Relaxed surfaces of K3Ga3Ge8Sn12 (Pm-3n)

Miller indices refer to the conventional cell with roughly a = 11.6 Å. A slab's termination, or an adsorbate's site, needn't be the most stable one. Unless it was free, the lattice is the bulk crystal's, which may come from another functional.

A (111) slab (12 Ga, 32 Ge, 12 K and 48 Sn atoms), relaxed in r2SCAN:
104
Lattice="16.3271 0 0 8.1635 14.1396 0 0 0 29.7285" pbc="T T F"
Sn 13.684 0.256 8.314
Sn 1.544 2.161 8.314
Sn 9.263 11.722 8.314
Ge 0 0 8.622
Sn 13.731 6.956 9.257
Sn 19.765 8.413 9.257
Sn 15.486 12.91 9.257
Ge 15.96 5.875 9.95
Ge 19.586 10.884 9.95
Ge 13.435 11.52 9.95
K 10.361 1.096 10.139
K 3.932 4.618 10.139
K 10.197 8.425 10.139
Sn 3.401 0.905 10.177
Sn 13.843 2.493 10.177
Ge 16.337 3.441 10.189
Sn 7.247 10.742 10.177
Ge 11.138 12.411 10.189
Ge 21.506 12.428 10.189
Ga 6.079 0.843 10.32
Ga 12.558 4.844 10.32
Ga 5.853 8.453 10.32
Ge 8.164 4.713 10.611
Sn 17.779 7.409 11.123
Sn 13.854 9.178 11.123
Sn 17.349 11.692 11.123
Sn 7.243 2.559 11.999
Sn 10.489 4.993 11.999
Sn 6.759 6.587 11.999
Ge 16.327 9.426 12.051
Ge 3.071 1.776 12.689
Ge 13.254 1.771 12.689
Sn 17.321 3.474 12.677
Ge 8.166 10.593 12.689
Sn 10.675 11.542 12.677
Sn 20.985 13.264 12.677
Ga 18.375 5.877 13.232
Ga 12.229 9.428 13.232
Ga 18.377 12.974 13.232
K 14.23 6.088 13.473
K 20.267 9.28 13.473
K 14.484 12.912 13.473
Ge 5.114 2.946 13.584
Ge 11.218 2.956 13.584
Ge 8.158 8.237 13.584
Sn 9.186 1.256 13.688
Sn 4.658 5.557 13.688
Sn 10.647 7.327 13.688
Sn 15.278 2.311 14.341
Sn 23.014 12.075 14.341
Sn 10.69 13.893 14.341
Ge 16.327 9.426 14.549
Ge 0 0 15.179
Sn 17.376 7.115 15.388
Sn 13.801 9.673 15.388
Sn 17.804 11.491 15.388
Sn 5.68 2.099 16.041
Sn 11.669 3.869 16.041
Sn 7.141 8.171 16.041
Ge 8.169 1.189 16.144
Ge 5.109 6.47 16.144
Ge 11.213 6.48 16.144
K 12.387 0.147 16.256
K 2.097 3.339 16.256
K 10.006 10.654 16.256
Ga 4.098 -0.001 16.496
Ga 14.279 3.549 16.496
Ga 6.114 10.592 16.496
Ge 13.256 7.651 17.039
Ge 19.4 7.655 17.039
Ge 16.325 12.973 17.039
Sn 15.333 5.953 17.052
Sn 19.832 10.302 17.052
Sn 13.816 12.024 17.052
Ge 0 0 17.678
Sn 9.569 2.839 17.729
Sn 5.838 4.433 17.729
Sn 9.084 6.867 17.729
Sn 2.473 0.248 18.606
Sn 14.876 2.018 18.606
Sn 7.142 11.874 18.606
Ge 8.164 4.713 19.118
Ga 10.474 0.973 19.409
Ga 3.769 4.583 19.409
Ga 10.248 8.584 19.409
Ge 16.317 5.986 19.54
Ge 19.312 11.138 19.54
Ge 13.352 11.155 19.54
K 6.13 1.001 19.59
K 12.395 4.808 19.59
Sn 18.811 6.933 19.551
K 5.966 8.33 19.59
Sn 12.926 8.521 19.551
Sn 17.244 12.824 19.551
Ge 16.695 3.551 19.779
Ge 11.055 12.046 19.779
Ge 21.231 12.682 19.779
Sn 12.89 1.014 20.471
Sn 2.597 2.47 20.471
Sn 9.005 10.656 20.471
Ge 16.327 9.426 21.107
Sn 14.783 7.265 21.414
Sn 18.971 9.17 21.414
Sn 15.227 11.844 21.414

A (211) slab (18 Ga, 48 Ge, 18 K and 72 Sn atoms), relaxed in r2SCAN:
156
Lattice="16.3271 0 0 0 19.9965 0 0 0 30.2415" pbc="T T F"
Sn 5.469 16.047 7.342
Sn 5.545 0.938 7.908
K 11.443 18.048 8.213
Ga 4.646 18.417 8.371
Ge 7.602 17.166 8.464
Ge 7.687 19.512 8.536
Sn 11.548 1.992 8.798
Sn 1.091 5.36 8.882
Sn 4.754 12.156 8.948
Ge 0.134 18.163 8.863
Ge 11.363 14.619 9.362
K 2.097 1.647 9.512
Ga 2.317 11.551 9.562
Ga 13.991 1.713 9.706
K 14.29 11.939 9.716
Ge 5.137 14.686 9.677
Ge 16.125 7.46 9.839
Sn 15.587 15.895 9.789
Sn 13.541 8.004 9.907
Sn 7.26 6.18 10.045
Sn 2.554 17.9 10.128
Sn 9.528 0.453 10.183
Ge 11.344 4.136 10.18
Sn 9.217 16.142 10.342
Sn 15.381 3.896 10.354
Ge 5.249 4.615 10.446
Sn 6.384 10.513 10.388
Sn 1.102 13.789 10.393
Sn 5.629 2.027 10.647
Sn 1.394 9.374 10.735
Sn 14.902 19.424 10.719
Ge 2.977 5.426 10.892
Ge 13.283 5.487 10.917
Sn 10.716 12.629 10.95
Ge 3.118 15.408 10.965
Ge 13.212 15.389 10.957
Ga 6.205 8.143 11.533
Ge 8.175 12.099 11.549
Sn 7.122 14.556 11.486
Sn 9.116 4.541 11.559
Ga 10.199 18.29 11.609
Ge 8.08 2.087 11.681
K 10.135 8.47 11.713
Sn 3.545 7.855 11.812
K 6.118 18.453 11.772
Sn 12.801 17.851 11.914
Sn 13.816 9.5 12.439
Sn 2.491 19.49 12.541
Ge 0.005 0.411 12.748
Ge 16.312 2.919 12.676
Ge 16.318 10.444 12.738
Ge 0.077 12.946 12.723
Ga 4.061 1.637 12.792
K 12.014 1.48 12.939
Ga 12.313 11.701 12.86
Sn 2.491 3.804 12.968
K 3.889 11.614 13.035
Sn 13.9 13.814 13.043
Sn 12.82 5.466 13.557
Sn 3.514 15.443 13.601
Ge 8.177 11.24 13.897
Ga 6.131 14.995 13.914
Ge 8.132 1.248 14.023
K 6.194 4.939 14.029
Ga 10.214 4.989 13.96
Sn 7.163 8.766 13.965
K 10.216 15.148 13.997
Sn 9.164 18.783 14.029
Ge 3.082 7.932 14.447
Ge 13.264 7.924 14.517
Ge 13.266 17.915 14.531
Ge 3.061 17.886 14.58
Sn 14.844 3.784 14.725
Sn 1.477 13.81 14.826
Sn 5.63 1.201 14.926
Sn 10.652 11.202 14.862
Sn 1.027 9.552 15.033
Sn 15.306 19.546 15.047
Sn 9.184 7.116 15.194
Sn 7.137 17.109 15.208
Sn 2.534 5.464 15.316
Sn 6.687 12.852 15.416
Sn 13.839 15.46 15.38
Sn 9.647 2.882 15.516
Ge 11.224 8.747 15.711
Ge 5.102 8.776 15.661
Ge 11.227 18.738 15.725
Ge 5.082 18.73 15.794
K 1.97 1.727 16.212
Ge 0.032 5.417 16.218
Sn 15.327 7.879 16.212
K 14.275 11.513 16.245
Ga 14.276 1.676 16.282
Ga 2.033 11.667 16.328
Ge 16.314 15.421 16.344
Sn 1.001 17.896 16.276
Sn 4.65 11.219 16.641
Sn 11.67 1.199 16.684
Sn 10.59 12.848 17.199
K 4.275 15.048 17.206
Sn 5.672 2.862 17.273
K 12.476 5.185 17.302
Ga 4.103 5.029 17.45
Ga 12.178 14.961 17.381
Ge 8.158 6.255 17.494
Ge 8.087 13.715 17.519
Ge 8.173 16.218 17.503
Ge 8.178 3.747 17.566
Sn 5.672 7.172 17.7
Sn 10.675 17.162 17.803
Sn 11.689 8.811 18.327
Sn 4.619 18.807 18.429
K 2.046 8.209 18.47
K 14.356 18.192 18.529
Ge 0.084 4.579 18.56
Ga 14.292 8.372 18.632
Sn 15.375 2.125 18.682
Ge 16.315 14.563 18.692
Ga 1.958 18.519 18.708
Sn 1.041 12.106 18.755
Ge 5.187 1.239 19.35
Ge 11.208 1.178 19.325
Ge 5.046 11.254 19.276
Ge 11.279 11.273 19.285
Sn 13.775 14.032 19.291
Sn 9.589 7.238 19.522
Sn 6.77 17.288 19.506
Sn 2.534 4.638 19.595
Ge 2.914 2.05 19.795
Sn 7.062 12.873 19.848
Sn 9.11 2.769 19.887
Sn 15.274 10.52 19.9
Sn 1.779 16.149 19.853
Ge 13.147 2.529 20.062
Sn 14.963 6.212 20.059
Sn 5.61 8.762 20.113
Sn 0.904 0.485 20.197
Sn 10.949 18.658 20.334
Ge 8.366 19.202 20.402
Ga 10.5 4.953 20.535
Sn 8.904 10.767 20.453
K 10.2 14.723 20.525
Ge 3.026 11.976 20.564
K 6.066 5.018 20.73
Ga 5.847 15.111 20.68
Ge 13.128 12.043 20.879
Sn 3.41 14.506 21.293
Sn 7.073 1.305 21.36
Sn 12.943 4.674 21.443
Ge 8.029 8.499 21.378
Ge 0.477 7.15 21.706
Ge 0.562 9.496 21.777
Ga 3.517 8.245 21.87
K 13.048 8.614 22.028
Sn 2.619 5.727 22.333
Sn 2.694 10.615 22.899

A (210) slab (12 Ga, 32 Ge, 12 K and 48 Sn atoms), relaxed in r2SCAN:
104
Lattice="11.545 0 0 0 25.8153 0 0 0 25.8861" pbc="T T F"
Sn 5.817 4.629 7.653
Sn 4.341 8.998 8.284
K 11.508 21.495 8.321
K 2.956 2.423 8.471
Ge 4.004 6.413 8.517
Ge 7.545 6.456 8.539
Sn 7.105 9.029 8.458
Sn 3.672 16.009 8.56
Sn 11.529 4.621 8.67
Sn 7.888 16.03 8.651
K 5.767 13.021 9.088
Sn 10.144 12.405 9.285
Ge 2.446 18.229 9.276
Ge 9.187 18.243 9.25
Sn 2.447 24.524 9.618
Sn 9.144 24.514 9.612
Sn 1.3 12.34 9.653
Ge 3.512 20.298 9.652
Ge 8.121 20.259 9.818
Ga 0.015 25.637 9.803
Ge 2.058 5.914 9.983
Ge 9.497 5.908 9.971
Ga 2.874 10.273 10.083
Ga 8.749 10.305 10.115
Ga 5.728 16.871 10.245
Ga 5.771 3.961 10.327
Sn 0.035 18.408 10.394
Ge 9.33 14.636 10.504
Ge 2.252 14.665 10.477
Sn 11.507 2.38 10.553
Sn 5.806 1.315 10.678
Sn 5.772 19.507 10.713
Sn 10.126 8.23 11.121
Sn 1.437 8.255 11.12
Sn 2.275 22.094 11.156
Sn 9.339 22.151 11.23
Sn 0.026 15.773 11.505
Ge 8.059 0.217 11.565
Ge 3.512 0.256 11.569
Sn 8.05 4.45 11.667
Sn 3.509 4.473 11.714
K 5.686 7.631 11.727
Ga 0.018 20.731 11.742
Sn 4.327 11.32 12.092
Sn 7.214 11.32 12.093
Ge 2.104 2.24 12.172
Ge 9.411 2.212 12.184
Ge 3.629 13.879 12.402
Ge 7.923 13.878 12.426
Sn 5.773 15.456 12.553
K 11.247 11.498 12.853
K 8.577 17.992 12.916
K 2.968 18.149 12.97
K 0.298 24.643 13.033
Sn 5.772 20.686 13.333
Ge 3.622 22.263 13.46
Ge 7.916 22.262 13.484
Ge 2.134 8.114 13.702
Ge 9.441 8.086 13.714
Sn 4.331 24.822 13.793
Sn 7.218 24.822 13.794
Ga 11.527 15.41 14.144
K 5.859 2.695 14.159
Sn 3.494 5.876 14.22
Sn 8.036 5.853 14.173
Ge 3.486 10.109 14.321
Ge 8.033 10.07 14.317
Sn 11.519 20.368 14.381
Sn 2.206 13.991 14.657
Sn 9.27 14.047 14.73
Sn 1.419 2.096 14.765
Sn 10.108 2.071 14.766
Sn 5.739 9.012 15.208
Sn 5.773 16.635 15.173
Sn 0.038 7.946 15.334
Ge 2.215 21.506 15.382
Ge 9.293 21.476 15.409
Sn 11.51 17.734 15.492
Ga 5.774 6.365 15.559
Ga 5.817 19.271 15.641
Ga 2.796 0.021 15.772
Ga 8.671 0.053 15.803
Ge 2.048 4.418 15.915
Ge 9.487 4.413 15.903
Ga 11.53 10.505 16.083
Ge 3.424 15.882 16.068
Ge 8.033 15.844 16.234
Sn 10.245 23.802 16.234
Sn 2.401 11.628 16.274
Sn 9.098 11.618 16.269
Ge 2.358 17.898 16.636
Ge 9.099 17.913 16.61
Sn 1.401 23.736 16.601
K 5.778 23.12 16.798
Sn 0.016 5.705 17.216
Sn 3.657 20.112 17.236
Ge 4 3.87 17.347
Sn 7.873 20.132 17.326
Sn 4.44 1.297 17.428
Ge 7.541 3.913 17.369
K 8.589 7.904 17.415
Sn 7.204 1.329 17.602
K 0.037 14.647 17.565
Sn 5.727 5.697 18.233

A (210) slab (12 Ga, 32 Ge, 12 K and 48 Sn atoms), relaxed in r2SCAN:
104
Lattice="11.545 0 0 0 25.8153 0 0 0 25.8861" pbc="T T F"
Sn 5.788 4.674 7.675
Sn 4.198 9.097 8.031
K 11.533 21.548 8.307
K 2.973 2.434 8.459
Ge 4.008 6.525 8.494
Ge 7.54 6.429 8.607
Sn 6.95 8.981 8.555
Sn 3.666 15.935 8.617
Sn 0.014 4.641 8.671
Sn 7.866 16.009 8.694
K 5.769 12.905 9.061
Ge 9.229 18.205 9.238
Ge 2.496 18.181 9.312
Sn 10.103 12.372 9.38
Ge 3.554 20.282 9.603
Sn 2.475 24.506 9.579
Sn 9.176 24.52 9.595
Sn 1.277 12.298 9.663
Ge 8.159 20.24 9.748
Ga 0.053 25.638 9.77
Ge 2.097 5.934 9.967
Ge 9.533 5.917 9.974
Ga 2.892 10.256 10.081
Ga 8.65 10.27 10.131
Ga 5.703 16.868 10.285
Ga 5.803 3.992 10.356
Sn 0.065 18.387 10.391
Sn 11.529 2.38 10.533
Ge 2.195 14.626 10.515
Ge 9.3 14.623 10.559
Sn 5.839 1.343 10.675
Sn 5.818 19.519 10.667
Sn 10.107 8.248 11.135
Sn 1.421 8.257 11.119
Sn 2.311 22.07 11.123
Sn 9.358 22.128 11.186
Ge 8.097 0.229 11.541
Ge 3.531 0.263 11.516
Sn 11.541 15.769 11.543
Sn 3.52 4.469 11.705
Sn 8.093 4.464 11.675
K 5.548 7.638 11.713
Ga 0.046 20.725 11.71
Sn 4.292 11.318 12.123
Ge 2.121 2.235 12.152
Ge 9.447 2.217 12.179
Sn 7.177 11.31 12.151
Ge 3.588 13.872 12.437
Ge 7.875 13.879 12.466
Sn 5.722 15.452 12.592
K 11.261 11.497 12.904
K 8.562 17.951 12.882
K 2.983 18.19 13.004
K 0.284 24.644 12.982
Sn 5.823 20.689 13.294
Ge 3.67 22.262 13.42
Ge 7.957 22.27 13.449
Ge 2.098 8.109 13.707
Ge 9.424 8.091 13.734
Sn 4.368 24.831 13.735
Sn 7.253 24.824 13.763
K 5.997 2.688 14.173
Sn 3.452 5.862 14.212
Sn 8.025 5.857 14.181
Ga 11.499 15.416 14.176
Ge 3.448 10.097 14.345
Sn 0.004 20.373 14.343
Ge 8.014 10.063 14.371
Sn 2.187 14.014 14.7
Sn 1.438 2.078 14.751
Sn 10.124 2.069 14.767
Sn 9.234 14.071 14.763
Sn 5.706 8.984 15.211
Sn 5.727 16.622 15.219
Ge 2.245 21.518 15.327
Sn 0.016 7.946 15.353
Ge 9.35 21.516 15.371
Ga 5.742 6.334 15.53
Sn 11.48 17.754 15.495
Ga 5.842 19.274 15.601
Ga 2.895 0.056 15.755
Ga 8.653 0.07 15.805
Ge 2.012 4.409 15.912
Ge 9.448 4.392 15.919
Ga 11.492 10.504 16.116
Ge 3.386 15.902 16.138
Sn 10.268 23.844 16.224
Sn 2.369 11.622 16.292
Sn 9.07 11.635 16.307
Ge 7.991 15.86 16.283
Sn 1.442 23.769 16.506
Ge 2.316 17.937 16.649
Ge 9.049 17.961 16.575
K 5.776 23.236 16.825
Sn 11.531 5.685 17.215
Sn 3.679 20.133 17.193
Sn 4.595 1.346 17.331
Ge 4.005 3.897 17.279
Sn 7.879 20.207 17.269
Ge 7.537 3.801 17.392
K 8.572 7.893 17.427
K 0.012 14.594 17.579
Sn 7.346 1.229 17.855
Sn 5.757 5.652 18.211

A (100) slab (6 Ga, 16 Ge, 6 K and 24 Sn atoms), relaxed in r2SCAN with the first 20 atoms held:
52
Lattice="11.545 0 0 0 11.545 0 0 0 25.667" pbc="T T F"
Sn 0 3.54 10.676
Sn 0 8.005 10.676
Sn 3.54 1.438 12.114
Sn 8.005 1.438 12.114
Ga 5.772 2.886 12.114
K 2.886 5.772 12.114
K 8.659 5.772 12.114
Ga 5.772 8.659 12.114
Sn 3.54 10.107 12.114
Sn 8.005 10.107 12.114
Sn 0 3.54 13.552
Sn 0 8.005 13.552
Ge 2.166 2.166 14.28
Ge 9.379 2.166 14.28
Sn 5.772 4.334 14.347
Sn 5.772 7.211 14.347
Ge 2.166 9.379 14.28
Ge 9.379 9.379 14.28
K 5.772 0 15.001
Ga 0 5.772 15.001
Ge 3.725 3.452 8.259
Ge 7.82 3.452 8.259
Ge 3.725 8.093 8.259
Ge 7.82 8.093 8.259
Sn 2.483 5.772 8.385
Sn 9.062 5.772 8.385
K 5.772 0 8.916
Sn 1.372 0 9.123
Sn 10.173 0 9.123
Ga 0 5.772 9.271
Sn 5.772 4.295 9.816
Sn 5.772 7.25 9.816
Ge 2.275 2.324 9.947
Ge 9.27 2.324 9.947
Ge 2.275 9.221 9.947
Ge 9.27 9.221 9.947
Sn 1.437 0 15.673
Sn 10.108 0 15.673
Ge 3.65 3.553 15.737
Ge 7.895 3.553 15.737
Ge 3.65 7.992 15.737
Ge 7.895 7.992 15.737
Sn 2.312 5.772 16.289
Sn 9.233 5.772 16.289
K 0 3 17.373
K 0 8.545 17.373
Ga 3.332 0 17.571
Ga 8.213 0 17.571
Sn 4.359 2.364 18.033
Sn 7.186 2.364 18.033
Sn 4.359 9.181 18.033
Sn 7.186 9.181 18.033

A (100) slab (12 Ga, 32 Ge, 12 K and 48 Sn atoms), relaxed in r2SCAN:
104
Lattice="11.545 0 0 0 23.0899 0 0 0 27.105" pbc="T T F"
Sn 2.499 15.783 7.463
Sn 9.046 15.783 7.463
Ga 0 15.062 8.106
Sn 2.076 18.473 8.153
Sn 9.469 18.473 8.153
Ga 0 20.046 8.221
K 2.975 22.96 8.426
K 8.57 22.96 8.426
Sn 5.772 20.776 8.952
Sn 5.772 9.506 9.105
Sn 0 10.057 9.437
Sn 0 1.546 9.679
Ge 3.484 3.571 9.773
Ge 8.061 3.571 9.773
Sn 5.772 13.935 9.775
Sn 5.772 2.282 9.872
Sn 0 12.997 9.902
Ge 3.503 15.267 9.942
Ge 8.042 15.267 9.942
Ge 3.64 19.488 10.057
Ge 7.905 19.488 10.057
Sn 0 21.791 10.231
Ge 3.862 8.184 10.268
Ge 7.683 8.184 10.268
K 0 5.335 10.553
Ga 5.772 22.832 10.742
Ga 5.772 11.551 10.815
K 0 17.239 11.064
Sn 4.328 5.717 11.158
Sn 7.217 5.717 11.158
Ge 2.008 9.479 11.232
Ge 9.537 9.479 11.232
Ge 2.107 2.139 11.3
Ge 9.438 2.139 11.3
Ge 2.095 13.774 11.356
Ge 9.45 13.774 11.356
Sn 4.338 17.32 11.449
Sn 7.207 17.32 11.449
Ge 2.178 20.9 11.513
Ge 9.367 20.9 11.513
Sn 3.443 11.594 12.075
Sn 8.102 11.594 12.075
Sn 3.523 0.006 12.176
Sn 8.022 0.006 12.176
Ga 2.884 5.755 13.415
Ga 8.661 5.755 13.415
Sn 1.435 8.013 13.394
Sn 10.11 8.013 13.394
K 5.772 20.256 13.437
K 5.772 2.949 13.452
Sn 1.44 3.497 13.497
Sn 10.105 3.497 13.497
Sn 1.44 15.041 13.608
Sn 10.105 15.041 13.608
K 5.772 8.711 13.668
K 5.772 14.494 13.653
Ga 2.884 17.3 13.69
Ga 8.661 17.3 13.69
Sn 1.435 19.558 13.711
Sn 10.11 19.558 13.711
Sn 3.523 11.551 14.929
Sn 8.022 11.551 14.929
Sn 3.443 0.049 15.03
Sn 8.102 0.049 15.03
Ge 2.178 9.355 15.592
Ge 9.367 9.355 15.592
Ge 2.095 2.229 15.749
Ge 9.45 2.229 15.749
Sn 4.338 5.775 15.656
Sn 7.207 5.775 15.656
Ge 2.107 13.684 15.805
Ge 9.438 13.684 15.805
Sn 4.328 17.262 15.946
Sn 7.217 17.262 15.946
Ge 2.008 21.024 15.873
Ge 9.537 21.024 15.873
K 0 5.694 16.041
Ga 5.772 0.006 16.29
Ga 5.772 11.287 16.363
K 0 16.88 16.552
Ge 3.862 19.729 16.837
Ge 7.683 19.729 16.837
Sn 0 10.246 16.874
Ge 3.64 7.943 17.048
Ge 7.905 7.943 17.048
Sn 0 1.452 17.203
Ge 3.503 3.722 17.163
Ge 8.042 3.722 17.163
Sn 5.772 13.827 17.233
Sn 5.772 2.39 17.33
Ge 3.484 15.116 17.332
Ge 8.061 15.116 17.332
Sn 0 13.091 17.426
Sn 0 21.602 17.668
Sn 5.772 21.051 18
Sn 5.772 9.231 18.153
K 2.975 11.415 18.679
K 8.57 11.415 18.679
Ga 0 8.501 18.884
Ga 0 3.517 18.999
Sn 2.076 6.928 18.952
Sn 9.469 6.928 18.952
Sn 2.499 4.238 19.642
Sn 9.046 4.238 19.642

A (100) slab (12 Ga, 32 Ge, 12 K and 48 Sn atoms), relaxed in r2SCAN:
104
Lattice="11.545 0 0 0 23.0899 0 0 0 27.105" pbc="T T F"
Sn 2.509 15.811 7.449
Sn 9.036 15.811 7.449
Ga 0 15.111 8.097
Sn 2.071 18.493 8.149
Sn 9.474 18.493 8.149
Ga 0 20.059 8.184
K 2.981 23.035 8.472
K 8.564 23.035 8.472
Sn 5.772 20.851 9.11
Sn 5.772 9.445 9.182
Sn 0 10.074 9.428
Ge 3.424 3.541 9.68
Ge 8.121 3.541 9.68
Sn 5.772 13.96 9.701
Sn 0 1.522 9.773
Sn 5.772 2.353 9.91
Sn 0 13.023 9.869
Ge 3.51 15.284 9.93
Ge 8.035 15.284 9.93
Ge 3.628 19.498 10.075
Ge 7.917 19.498 10.075
Sn 0 21.759 10.223
Ge 3.843 8.111 10.273
Ge 7.702 8.111 10.273
K 0 5.276 10.51
Ga 5.772 11.576 10.744
Ga 5.772 22.934 10.876
Sn 4.313 5.633 11.131
Sn 7.232 5.633 11.131
K 0 17.261 11.069
Ge 2.007 9.451 11.209
Ge 9.538 9.451 11.209
Ge 2.134 2.127 11.324
Ge 9.411 2.127 11.324
Ge 2.093 13.781 11.332
Ge 9.452 13.781 11.332
Sn 4.332 17.327 11.449
Sn 7.213 17.327 11.449
Ge 2.169 20.902 11.535
Ge 9.376 20.902 11.535
Sn 3.437 11.586 12.003
Sn 8.108 11.586 12.003
Sn 3.496 0 12.245
Sn 8.049 0 12.245
Ga 2.896 5.745 13.405
Ga 8.648 5.745 13.405
Sn 1.441 7.998 13.379
Sn 10.104 7.998 13.379
K 5.772 2.925 13.524
Sn 1.445 3.492 13.511
Sn 10.1 3.492 13.511
K 5.772 20.247 13.478
K 5.772 8.702 13.627
K 5.772 14.47 13.581
Sn 1.445 15.037 13.594
Sn 10.1 15.037 13.594
Ga 2.896 17.29 13.7
Ga 8.648 17.29 13.7
Sn 1.441 19.543 13.726
Sn 10.104 19.543 13.726
Sn 3.496 11.545 14.86
Sn 8.049 11.545 14.86
Sn 3.437 0.041 15.102
Sn 8.108 0.041 15.102
Ge 2.169 9.357 15.57
Ge 9.376 9.357 15.57
Sn 4.332 5.782 15.656
Sn 7.213 5.782 15.656
Ge 2.093 2.236 15.773
Ge 9.452 2.236 15.773
Ge 2.134 13.672 15.781
Ge 9.411 13.672 15.781
Ge 2.007 20.996 15.896
Ge 9.538 20.996 15.896
K 0 5.716 16.036
Sn 4.313 17.178 15.974
Sn 7.232 17.178 15.974
Ga 5.772 11.389 16.229
Ga 5.772 0.031 16.361
K 0 16.821 16.595
Ge 3.843 19.656 16.832
Ge 7.702 19.656 16.832
Sn 0 10.214 16.882
Ge 3.628 7.953 17.03
Ge 7.917 7.953 17.03
Sn 0 1.478 17.236
Ge 3.51 3.739 17.175
Ge 8.035 3.739 17.175
Sn 5.772 13.898 17.195
Sn 0 13.067 17.332
Sn 5.772 2.415 17.404
Ge 3.424 15.086 17.425
Ge 8.121 15.086 17.425
Sn 0 21.619 17.677
Sn 5.772 20.99 17.923
Sn 5.772 9.306 17.995
K 2.981 11.49 18.633
K 8.564 11.49 18.633
Ga 0 8.514 18.921
Ga 0 3.566 19.008
Sn 2.071 6.948 18.956
Sn 9.474 6.948 18.956
Sn 2.509 4.266 19.656
Sn 9.036 4.266 19.656
